Relaxed crystal structures

CsCu3O2 (P-3m1), relaxed in r2SCAN+U:
{"group": "P-3m1", "cell": {"a": 5.081, "c": 5.605}, "sites": [["Cs", "1b", 0, 0, 0.5], ["Cu", "3e", 0.5, 0, 0], ["O", "2d", "1/3", "2/3", 0.2009]]}

CsCu3O2 (P-3m1), relaxed in HSE06:
{"group": "P-3m1", "cell": {"a": 5.288, "c": 5.595}, "sites": [["Cs", "1b", 0, 0, 0.5], ["Cu", "3e", 0.5, 0, 0], ["O", "2d", "1/3", "2/3", 0.1806]]}

RbCu3O2 (P-3m1), relaxed in r2SCAN+U:
{"group": "P-3m1", "cell": {"a": 5.033, "c": 5.28}, "sites": [["Rb", "1b", 0, 0, 0.5], ["Cu", "3e", 0.5, 0, 0], ["O", "2d", "1/3", "2/3", 0.2169]]}

TlCu3O2 (P-3m1), relaxed in r2SCAN+U:
{"group": "P-3m1", "cell": {"a": 5.239, "c": 4.128}, "sites": [["Tl", "1b", 0, 0, 0.5], ["Cu", "3e", 0.5, 0, 0], ["O", "2d", "1/3", "2/3", 0.2539]]}

PbCu2O2 (C2/c), relaxed in r2SCAN+U:
{"group": "C2/c", "cell": {"a": 8.21, "b": 8.316, "c": 6.036, "beta": 132.89}, "sites": [["Pb", "4e", 0, 0.3738, 0.25], ["Cu", "4a", 0, 0, 0], ["Cu", "4c", 0.25, 0.25, 0], ["O", "8f", 0.2891, 0.0674, 0.211]]}

NaCu3O2 (Ibam), relaxed in r2SCAN+U:
{"group": "Ibam", "cell": {"a": 5.819, "b": 9.598, "c": 5.484}, "sites": [["Na", "4b", 0.5, 0, 0.25], ["Cu", "4c", 0, 0, 0], ["Cu", "8e", 0.25, 0.25, 0.25], ["O", "8j", 0.2595, 0.1185, 0]]}

CsCuO (Cmcm), relaxed in r2SCAN+U:
{"group": "Cmcm", "cell": {"a": 5.959, "b": 10.533, "c": 4.96}, "sites": [["Cs", "4c", 0, 0.3127, 0.25], ["Cu", "4a", 0, 0, 0], ["O", "4c", 0, 0.8722, 0.25]]}

TlCuO (I-4m2), relaxed in r2SCAN+U:
{"group": "I-4m2", "cell": {"a": 8.647, "c": 6.128}, "sites": [["Tl", "8i", 0.2922, 0, 0.4947], ["Cu", "8g", 0.1461, 0.1461, 0], ["O", "8i", 0.2876, 0, 0.0976]]}

TlCuO (P41), relaxed in r2SCAN+U:
{"group": "P4_1", "cell": {"a": 8.07, "c": 3.686}, "sites": [["Tl", "4a", 0.5476, 0.1988, 0.97], ["Cu", "4a", 0.1719, 0.124, 0.1287], ["O", "4a", 0.3099, 0.9518, -0.0026]]}

TlCuO (I41/a), relaxed in r2SCAN+U:
{"group": "I4_1/a", "origin": 2, "cell": {"a": 16.07, "c": 3.66}, "sites": [["Tl", "16f", 0.524, 0.6025, 0.2982], ["Cu", "16f", 0.3373, 0.5609, 0.354], ["O", "16f", 0.4053, 0.4734, 0.2226]]}

TlCuO (P4/nmm), relaxed in r2SCAN+U:
{"group": "P4/nmm", "origin": 2, "cell": {"a": 8.822, "c": 6.14}, "sites": [["Tl", "8i", 0.25, 0.55, 0.7436], ["Cu", "8j", 0.3974, 0.3974, 0.1717], ["O", "8i", 0.25, 0.5455, 0.1565]]}

TlCuO (P21/m), relaxed in r2SCAN+U:
{"group": "P2_1/m", "cell": {"a": 8.796, "b": 8.84, "c": 6.262, "beta": 110.05}, "sites": [["Tl", "4f", 0.1957, 0.5454, 0.7437], ["Tl", "2e", 0.486, 0.25, 0.7048], ["Tl", "2e", 0.8984, 0.25, 0.7624], ["Cu", "4f", 0.44, 0.3964, 0.1779], ["Cu", "4f", 0.1494, 0.3972, 0.2012], ["O", "4f", 0.2913, 0.5448, 0.1761], ["O", "2e", 0.5817, 0.25, 0.1498], ["O", "2e", 0.996, 0.25, 0.1851]]}

TlCuO (I4/m), relaxed in r2SCAN+U:
{"group": "I4/m", "cell": {"a": 11.427, "c": 3.692}, "sites": [["Tl", "8h", 0.1216, 0.331, 0], ["Cu", "8h", 0.3443, 0.4691, 0], ["O", "8h", 0.3104, 0.6278, 0]]}
